Relaxed structures: amorphous Nb81Hf19 oxide

A learned potential made each cell by melting and quenching, and DFT then relaxed it at 0 K.

A cell of the glass, with its volume free (Hf6Nb24O72), relaxed in r2SCAN+rVV10:
102
Lattice="11.0969 0 0 0 11.0969 0 0 0 11.0969" pbc="T T T"
O 9.324 9.148 0.008
Hf 3.91 1.421 0.144
O 1.707 1.86 0.1
Hf 1.336 4.1 0.141
O 2.885 10.682 0.243
O 0.287 5.763 0.374
O 5.524 8.029 0.417
O 8.254 0.618 0.494
O 0.029 10.715 0.649
Nb 3.826 9.155 0.662
O 5.965 2.273 0.904
O 6.374 5.154 0.914
O 10.914 3.06 1.016
O 5.212 10.833 0.955
O 2.185 8.416 1.515
Nb 9.231 10.551 1.537
O 9.09 6.888 1.635
Nb 1.008 1.117 1.655
O 8.299 3.132 1.914
O 2.216 4.393 1.915
O 3.125 1.616 2.068
Nb 6.333 3.719 2.068
O 10.082 0.922 2.425
O 4.425 9.025 2.58
O 7.669 9.947 2.554
Nb 9.96 3.19 2.665
O 10.357 8.938 2.696
Nb 5.897 10.573 2.724
O 4.661 3.823 2.836
Nb 1.197 8.998 2.928
O 1.535 10.812 2.858
O 0.932 2.411 3.162
Nb 2.787 3.215 3.22
O 10.111 4.98 3.227
Nb 9.902 6.918 3.299
O 0.791 6.944 3.413
O 6.076 1.133 3.486
O 7.118 4.388 3.857
O 5.638 6.963 3.967
O 9.668 2.626 4.515
O 8.321 6.936 4.488
Nb 4.291 8.209 4.523
O 2.264 8.862 4.499
O 5.162 10.14 4.506
O 3.864 2.117 4.774
O 2.486 4.122 4.861
Nb 6.679 5.751 5.024
O 3.175 6.742 5.136
O 10.51 7.729 5.185
Nb 1.3 7.015 5.439
Hf 5.367 0.894 5.528
O 8.765 9.793 5.717
O 7.494 1.277 5.848
O 5.113 4.994 5.751
Nb 8.81 2.604 6.106
Nb 3.928 3.612 6.091
O 5.061 8.308 6.187
O 0.772 5.401 6.252
Hf 8.791 7.811 6.367
O 3.723 0.122 6.6
O 7.82 4.103 6.551
O 5.229 2.487 6.839
O 7.254 6.47 6.755
O 1.165 7.931 7.038
O 6.196 10.695 6.962
O 9.568 1.179 7.229
Nb 8.137 10.738 7.157
O 10.302 3.506 7.282
O 1.355 1.061 7.495
O 9.705 6.356 7.457
O 3.266 4.047 7.849
O 7.524 8.874 7.75
O 3.312 8.875 7.879
Nb 5.473 9.053 7.935
Nb 0.135 5.154 8.049
Nb 2.986 10.949 8.222
Nb 0.041 1.945 8.32
O 9.661 9.909 8.314
Hf 8.08 5.148 8.413
O 6.153 4.833 8.94
O 1.583 6.051 8.886
O 5.625 7.523 8.923
Nb 1.924 7.989 8.888
O 7.556 0.524 9.009
O 1.366 9.949 9.074
O 0.812 3.55 9.18
O 4.74 10.261 9.2
O 3.287 1.306 9.268
Nb 4.487 3.946 9.305
O 8.171 3.209 9.467
O 9.885 5.204 9.493
O 10.551 0.882 9.674
O 5.497 2.299 9.685
O 0.086 8.025 9.825
Nb 10.613 9.977 9.869
O 7.871 6.525 10.022
Nb 7.301 1.803 10.239
O 4.277 5.651 10.244
O 3.091 8.058 10.346
Nb 5.936 6.517 10.559
O 3.442 3.462 10.813
Hf 9.839 6.819 10.856

A cell of the glass, with its volume free (Hf5Nb24O70), relaxed in r2SCAN+rVV10:
99
Lattice="11.3263 0 0 0 11.3263 0 0 0 11.3263" pbc="T T T"
Nb 0.286 5.228 0.021
O 6.914 10.04 0.058
O 0.954 3.406 0.195
O 8.189 7.424 0.209
O 5.159 7.599 0.317
O 1.733 6.485 0.387
O 0.06 9.408 0.536
Nb 5.06 3.358 0.587
O 7.934 1.093 0.671
O 5.146 1.233 0.75
O 4.461 5.079 0.736
Nb 6.68 8.367 0.886
O 2.553 8.702 0.979
Nb 6.476 0.173 1.306
O 0.357 0.716 1.401
Nb 9.771 1.185 1.377
Hf 3.524 6.796 1.368
Nb 2.042 2.182 1.475
Nb 1.476 10.245 1.52
O 10.784 5.172 1.614
O 2.72 0.391 1.735
O 6.32 3.309 2.102
O 9.583 2.78 2.171
O 5.768 9.808 2.224
O 3.417 3.007 2.406
O 7.076 7.64 2.649
O 9.269 11.221 2.648
O 0.973 3.007 2.832
O 2.815 5.598 2.815
O 4.192 7.815 2.976
O 0.989 9.4 3.114
O 6.885 0.753 3.217
Hf 10.326 4.282 3.416
O 9.325 6.069 3.642
Nb 6.893 2.653 3.778
Nb 5.433 8.788 3.894
Nb 2.296 4.248 3.956
O 9.84 8.815 3.995
Nb 8.44 7.575 4.105
O 8.32 3.811 4.274
O 0.681 5.013 4.37
O 7.268 9.479 4.38
Hf 8.469 11.046 4.532
O 10.495 2.712 4.741
O 5.444 2.834 4.819
O 1.711 11.184 4.771
Nb 0.211 9.541 4.899
O 6.009 7.224 4.965
O 10.562 11.174 4.976
O 4.388 9.796 5.091
O 7.978 1.538 5.344
O 2.144 2.606 5.292
O 3.599 4.565 5.422
Hf 0.536 1.44 5.555
O 1.766 8.953 5.939
O 8.42 7.351 5.966
Nb 3.015 10.728 6.118
O 3.991 0.963 6.231
Nb 9.045 2.979 6.173
Nb 4.055 2.935 6.34
O 10.624 8.83 6.442
O 8.479 10.348 6.568
O 7.824 4.24 6.742
O 10.467 4.38 6.669
O 10.335 1.655 6.93
Nb 5.738 7.121 6.865
O 3.93 7.605 7.016
O 1.454 0.492 7.153
O 1.224 6.386 7.335
Nb 8.886 8.732 7.276
O 5.446 2.972 7.541
O 6.785 8.344 7.664
O 5.751 5.557 7.777
Nb 2.224 7.921 7.759
O 2.905 10 7.935
O 2.913 3.117 8
Nb 11.172 5.251 8.1
O 9.943 6.64 8.078
O 8.529 2.556 8.447
Hf 6.886 4.015 8.536
O 0.105 3.185 8.729
O 0.71 8.903 8.836
O 10.682 11.2 8.832
Nb 1.24 10.882 8.89
Nb 10.179 1.75 8.975
O 8.918 8.612 9.181
O 7.755 5.665 9.437
O 1.466 4.976 9.526
O 2.713 7.617 9.526
Nb 2.005 3.118 9.589
O 1.398 1.302 9.715
Nb 9.057 6.843 9.942
O 10.196 5.013 10.011
O 6.072 3.468 10.402
O 10.985 7.154 10.648
O 1.929 10.284 10.577
Nb 1.226 8.303 10.733
O 10.03 1.672 10.793
O 3.271 2.758 11.088

A cell of the glass, with its volume free (Hf6Nb24O72), relaxed in r2SCAN+rVV10:
102
Lattice="11.1035 0 0 0 11.1035 0 0 0 11.1035" pbc="T T T"
O 7.23 1.167 0.042
O 0.909 2.232 0.038
O 5.948 9.737 0.039
Nb 1.965 9.644 0.106
O 5.898 3.872 0.236
O 5.224 6.742 0.433
O 10.07 3.798 0.591
Hf 8.985 1.973 0.744
O 3.493 8.496 0.7
O 2.506 0.15 0.914
Nb 0.347 5.021 1.011
Nb 7.005 10.581 1.377
O 5.365 0.923 1.464
Nb 1.925 1.885 1.543
O 1.791 6.606 1.685
Nb 3.705 6.803 1.709
O 7.797 8.771 1.74
O 8.711 0.261 1.769
O 3.87 4.912 2.028
O 10.485 6.343 1.983
O 7.843 2.984 2.146
O 1.221 9.234 2.214
O 1.266 3.801 2.271
O 7.694 5.834 2.275
O 3.563 2.263 2.595
O 0.837 1.091 2.799
Nb 8.279 7.502 3.011
Nb 0.6 7.574 3.04
O 6.172 10.488 3.103
Nb 8.245 4.316 3.349
O 4.023 7.467 3.334
Nb 4.861 0.757 3.398
O 10.031 3.985 3.395
O 9.975 8.264 3.491
Nb 4.102 3.951 3.623
O 3.33 10.955 3.689
O 5.543 2.634 3.87
Hf 1.266 10.564 4
O 5.282 5.326 4.21
O 6.825 7.8 4.171
O 1.115 6.191 4.302
Hf 0.623 3.99 4.502
O 8.814 6.109 4.547
O 1.442 8.62 4.617
O 2.665 3.833 4.749
O 10.516 10.698 4.833
O 8.251 1.472 5.041
Nb 5.26 7.092 5.022
O 7.507 3.948 5.071
O 5.565 0.742 5.362
O 11.068 2.295 5.415
O 4.714 8.934 5.503
Nb 9.806 0.985 5.813
Nb 6.466 2.547 5.789
O 1.85 0.09 5.876
O 10.823 4.871 5.988
O 3.367 6.379 6.039
Nb 1.658 7.347 6.158
Nb 9.527 6.198 6.311
O 5.081 3.615 6.449
O 10.81 7.55 6.363
O 5.794 6.513 6.649
Nb 5.454 10.223 6.577
O 7.299 10.01 6.762
O 8.148 7.558 6.965
O 2.354 8.784 7.1
O 7.244 2.086 7.401
O 4.106 0.086 7.475
Hf 4.399 5.223 7.546
Nb 2.26 10.723 7.581
O 9.414 0.72 7.721
O 1.32 6.25 7.78
O 9.001 5.225 7.853
O 0.41 10.31 8.097
Nb 7.571 8.65 8.281
O 5.514 9.187 8.264
O 2.947 4.182 8.512
O 1.993 1.322 8.571
O 5.904 4.887 8.846
O 0.213 3.518 8.923
O 9.38 8.618 9.038
Nb 7.796 1.305 9.07
O 3.769 6.736 9.148
O 5.775 1.633 9.31
Nb 10.098 10.358 9.277
O 7.882 10.489 9.277
Nb 1.863 2.917 9.478
Nb 1.888 6.246 9.534
Hf 9.649 4.545 9.554
O 6.626 7.47 9.551
O 3.064 9.838 9.665
O 8.395 2.943 9.865
Hf 4.793 8.489 10.082
O 9.627 0.879 10.234
O 1.507 7.823 10.31
Nb 6.423 5.592 10.45
O 10.986 5.834 10.353
O 8.2 5.557 10.644
O 0.168 10.051 10.762
O 3.44 2.397 10.883
O 1.999 4.777 10.854
Nb 5.286 2.152 11.015

A cell of the glass, with its volume free (Hf6Nb24O72), relaxed in r2SCAN+rVV10:
102
Lattice="11.2417 0 0 0 11.2417 0 0 0 11.2417" pbc="T T T"
Nb 1.563 10.016 0.032
O 6.097 1.002 0.089
Nb 6.861 2.709 0.166
Nb 9.596 5.225 0.286
O 7.63 5.065 0.35
O 8.882 7.142 0.616
O 1.633 3.394 0.699
Nb 5.008 10.799 0.739
O 3.288 9.872 0.795
O 1.485 0.495 1.014
O 0.176 9.382 1.146
O 5.385 3.276 1.16
O 8.365 2.709 1.298
O 6.033 7.334 1.305
O 1.662 6.161 1.385
O 10.533 4.399 1.706
O 6.158 9.97 1.839
O 4.172 0.943 1.855
O 10.134 0.418 2.032
Nb 1.45 4.705 2.273
Hf 9.956 2.321 2.485
Nb 4.437 2.542 2.753
O 3.204 3.953 2.787
Nb 11.125 10.298 2.911
Hf 6.275 8.281 3.075
O 4.222 8.482 3.204
O 1.802 10.084 3.175
O 0.535 2.93 3.287
O 8.265 7.875 3.348
O 11.084 8.293 3.497
O 6.07 2.583 3.616
O 1.4 5.522 4.052
O 8.917 2.252 4.185
O 9.647 10.117 4.161
O 0.253 0.543 4.281
Nb 2.905 9.089 4.256
O 3.39 1.711 4.418
O 5.91 6.741 4.403
Nb 9.601 8.089 4.605
O 6.551 9.699 4.593
Hf 1.423 2.127 4.872
Nb 7.3 2.515 5.151
O 7.125 4.302 5.276
O 2.416 7.611 5.294
O 3.783 10.36 5.256
O 5.807 1.218 5.571
O 8.595 6.468 5.559
Nb 1.433 6.079 5.82
O 10.927 6.848 5.816
O 1.076 3.911 5.973
Nb 6.675 6.234 5.972
Hf 10.269 11.097 5.957
O 8.208 0.228 6.186
Nb 4.199 0.72 6.223
O 9.074 9.073 6.24
O 0.642 9.962 6.193
Nb 7.163 9.866 6.264
O 0.125 1.654 6.448
O 2.771 2 6.777
O 6.782 7.94 6.772
O 9.72 4.069 6.983
O 7.437 2.562 7.126
O 5.364 5.434 7.109
O 2.789 5.644 7.086
Hf 9.587 6.094 7.295
O 5.545 10.336 7.263
Nb 0.115 3.252 7.536
O 2.968 10.762 7.688
O 1.285 7.898 7.76
O 4.859 1.434 8.015
O 7.864 5.297 7.994
O 0.271 5.425 8.063
O 4.307 7.838 8.127
Hf 1.057 9.912 8.131
O 10.364 10.878 8.091
O 9.956 2.198 8.433
Nb 8.246 3.398 8.517
Nb 4.148 5.874 8.451
Nb 4.273 9.595 8.639
Nb 3.399 2.334 8.652
O 9.787 7.513 8.699
O 1.323 2.774 9.012
O 3.966 4.017 9.064
Nb 0.933 6.853 9.258
Nb 9.811 0.635 9.745
O 6.74 3.533 9.705
O 2.572 6.298 9.743
O 2.619 9.36 9.658
O 0.846 0.024 9.865
O 8.203 1.524 9.912
O 5.423 6.201 9.945
O 0.321 8.747 9.945
O 9.567 4.272 9.975
O 7.629 8.114 9.986
O 5.213 9.953 10.195
O 3.174 1.423 10.282
Nb 9.556 8.276 10.422
O 9.353 10.172 10.554
O 10.887 6.46 10.753
O 10.668 1.82 11.03
Nb 1.359 1.882 10.991
Nb 6.81 6.745 11.028

A cell of the glass, with its volume free (Hf5Nb24O70), relaxed in r2SCAN+rVV10:
99
Lattice="11.318 0 0 0 11.318 0 0 0 11.318" pbc="T T T"
Nb 4.041 0.666 0.056
O 1.459 2.956 0.091
O 8.057 6.249 0.084
O 3.304 10.229 0.078
Nb 7.483 10.745 0.379
Nb 8.72 4.59 0.589
Nb 4.839 9.14 0.564
O 3.419 7.716 0.725
O 5.555 1.639 0.867
Nb 0.768 5.684 1.111
Nb 5.621 3.596 1.287
O 5.049 5.518 1.444
O 6.188 7.752 1.387
O 9.113 2.74 1.548
O 10.254 5.195 1.464
O 8.86 11.208 1.506
O 0.176 0.961 1.578
O 3.144 0.943 1.72
O 0.866 7.388 1.84
O 6.192 10.151 1.815
O 7.21 4.607 1.987
Hf 1.567 2.384 2.074
O 3.852 3.198 2.129
O 1.323 4.405 2.302
Nb 9.854 1.321 2.403
O 4.058 9.308 2.481
Nb 6.401 6.5 2.635
Nb 2.416 8.211 2.658
O 8.293 6.624 3.12
O 5.964 2.955 3.229
Nb 4.352 1.766 3.443
O 3.172 6.798 3.457
O 11.315 2.356 3.571
O 6.079 0.479 3.759
O 2.486 2.207 3.944
O 5.734 7.831 3.908
Nb 5.361 9.94 3.89
O 9.022 0.733 4.021
O 1.795 9.239 4.024
O 5.485 5.407 4.214
O 3.834 11.237 4.206
O 9.791 4.376 4.697
Nb 9.139 6.167 4.715
O 10.809 7.016 4.999
Nb 6.242 3.861 5.085
O 6.966 9.841 5.072
Nb 0.913 2.17 5.238
O 4.663 2.511 5.23
O 7.686 2.539 5.228
Hf 4.245 6.955 5.238
Nb 7.509 0.473 5.296
O 4.191 9.084 5.346
O 1.238 0.331 5.363
O 0.974 4.161 5.725
O 7.696 4.982 5.701
O 8.224 7.463 5.745
Nb 2.633 10.391 5.771
O 2.268 7.158 5.866
O 10.541 2.107 6.216
Nb 9.221 3.416 6.313
O 3.626 5.16 6.306
Nb 0.618 7.703 6.443
O 6.176 0.896 6.534
O 8.63 10.991 6.581
O 2.392 2.418 6.671
Nb 8.418 9.071 6.744
O 5.434 6.804 6.913
O 1.538 9.381 6.879
O 3.554 0.084 7.01
O 5.8 3.781 6.993
O 10.199 8.746 6.983
Nb 2.154 4.295 7.117
Hf 4.517 1.863 7.248
O 10.012 4.644 7.422
O 0.495 6.522 7.847
O 8.25 2.727 7.958
Nb 5.044 5.361 7.981
O 3.729 3.549 8.337
O 7.491 8.728 8.283
O 1.266 4.181 8.874
O 5.706 1.831 9.005
O 3.555 5.923 9.035
O 9.116 6.764 9.032
Nb 10.476 5.579 9.103
O 6.184 5.78 9.429
Nb 7.363 2.308 9.528
Hf 7.387 7.477 9.915
O 3.209 1.666 10.08
Nb 2.636 3.658 10.198
O 9.5 4.199 10.182
O 7.978 0.751 10.327
O 5.347 7.973 10.396
O 0.071 6.094 10.627
O 5.598 10.737 10.827
O 4.464 4.009 10.904
O 7.076 3.488 11.046
Hf 4.258 6.212 10.959
O 7.945 9.141 11.014
O 2.399 5.353 11.305

A cell of the glass, with its volume free (Hf6Nb24O72), relaxed in r2SCAN+rVV10:
102
Lattice="11.7375 0 0 0 11.7375 0 0 0 11.7375" pbc="T T T"
Nb 2.068 0.568 0.032
O 7.937 10.574 0.04
O 10.609 7.321 0.236
O 1.273 2.352 0.291
O 11.729 5.133 0.406
O 8.328 5.439 0.603
O 5.174 5.523 0.757
Nb 0.782 7.101 0.773
O 2.643 8.257 0.826
O 3.619 1.26 1.014
Nb 6.772 6.925 0.966
O 8.182 8.104 1.026
O 8.476 1.647 1.16
O 5.434 8.304 1.246
O 0.984 11.46 1.282
O 5.636 3.01 1.367
Nb 7.755 0.155 1.551
Nb 11.127 10.463 1.829
O 11.696 8.757 1.874
Nb 3.835 8.708 2.216
O 9.285 10.881 2.192
O 1.346 6.458 2.401
Nb 5.375 4.56 2.468
O 4.427 10.497 2.534
O 6.572 6.109 2.657
O 3.629 4.617 2.836
O 6.439 0.453 2.955
O 3.894 7.274 3.333
O 2.24 9.334 3.353
O 11.541 10.997 3.639
Nb 4.792 0.038 3.884
O 6.267 3.831 4.046
O 2.795 0.24 4.073
Nb 2.504 5.996 4.075
Nb 1.515 10.662 4.343
O 1.602 4.249 4.529
O 4.512 1.834 4.836
O 1.674 7.175 5.198
O 5.17 10.665 5.236
O 3.871 5.598 5.306
O 0.082 1.698 5.516
O 7.223 1.657 5.621
Nb 5.838 2.876 5.562
Nb 1.341 3.071 5.941
O 1.348 10.067 6.057
O 3.769 8.884 6.62
O 9.492 0.497 6.71
O 5.767 4.405 6.781
O 3.065 3.356 6.971
O 0.384 4.13 7.009
Hf 1.85 8.24 6.97
O 6.831 10.969 7.061
Hf 3.809 5.22 7.237
Nb 5.019 10.062 7.247
Nb 7.803 0.81 7.273
Nb 11.376 0.933 7.309
O 11.587 7.828 7.268
O 1.546 1.453 7.483
O 3.837 11.491 7.484
O 9.899 5.307 7.644
O 5.382 2.1 7.673
O 8.521 7.636 7.704
O 2.561 6.577 7.825
O 7.92 2.696 8.014
O 5.856 8.222 7.956
O 11.388 11.016 8.071
Hf 3.485 1.549 8.169
Nb 10.263 7.197 8.332
O 10.776 2.242 8.44
Nb 6.491 3.724 8.611
Nb 10.945 4.234 8.706
O 7.226 5.414 8.732
O 1.906 9.39 8.897
Nb 7.105 7.375 8.969
O 4.629 4.902 9.066
O 7.74 0.348 9.254
O 5.247 10.395 9.297
O 10.306 8.861 9.438
O 1.055 3.859 9.613
O 11.295 6.027 9.559
Hf 0.101 10.127 9.798
O 7.568 9.136 9.895
O 3.574 1.467 10.149
O 8.92 6.909 10.163
O 3.995 7.74 10.183
O 1.045 0.115 10.274
O 6.027 3.02 10.299
O 9.823 4.011 10.261
Nb 6.735 10.958 10.256
Nb 2.794 9.025 10.597
O 6.279 6.795 10.746
Hf 4.231 5.807 10.797
O 0.929 8.56 10.98
Hf 9.184 8.888 11.219
Nb 1.529 4.074 11.348
Nb 9.813 5.594 11.337
O 3.466 3.846 11.351
O 2.203 6.03 11.411
O 3.24 10.644 11.379
O 6.063 0.498 11.65
Nb 4.893 2.104 11.63
O 10.654 10.315 11.562
